Relaxed surfaces of AlGaO3 (C2/m)

Miller indices refer to the conventional cell with roughly a = 12.0 Å, b = 3.0 Å, c = 5.7 Å, beta = 103.5°. A slab's termination, or an adsorbate's site, needn't be the most stable one. Unless it was free, the lattice is the bulk crystal's, which may come from another functional.

A (100) slab (8 Al, 8 Ga and 24 O atoms), relaxed in HSE06+D4 with the first 26 atoms held:
40
Lattice="-5.9718 0 0 -2.9859 -5.7019 0 0 0 23.8632" pbc="T T F"
O -5.972 -5.505 5.764
O -2.986 -5.505 5.764
O -5.972 -2.966 5.785
O -2.986 -2.966 5.785
Ga -7.465 -4.24 6.018
Ga -4.479 -4.24 6.018
Al -5.972 -1.38 6.608
Al -2.986 -1.38 6.608
O -4.479 -1.365 7.573
O -1.493 -1.365 7.573
O -7.465 -4.261 7.931
O -4.479 -4.261 7.931
Al -5.972 -4.23 8.858
Al -2.986 -4.23 8.858
Ga -4.479 -1.443 9.545
Ga -1.493 -1.443 9.545
O -5.972 -2.668 9.652
O -2.986 -2.668 9.652
O -5.972 -0.067 9.756
O -2.986 -0.067 9.756
O -4.479 -1.282 11.607
O -1.493 -1.282 11.607
O -7.465 -4.383 11.712
O -4.479 -4.383 11.712
Ga -5.972 -5.608 11.818
Ga -2.986 -5.608 11.818
Al -4.479 -2.822 12.484
Al -1.493 -2.822 12.484
O -5.972 -2.789 13.4
O -2.986 -2.789 13.4
O -5.972 -5.687 13.773
O -2.986 -5.687 13.773
Al -7.465 -5.671 14.726
Al -4.479 -5.671 14.726
Ga -5.972 -2.812 15.301
Ga -2.986 -2.812 15.301
O -7.465 -4.083 15.536
O -4.479 -4.083 15.536
O -4.479 -1.548 15.559
O -1.493 -1.548 15.559
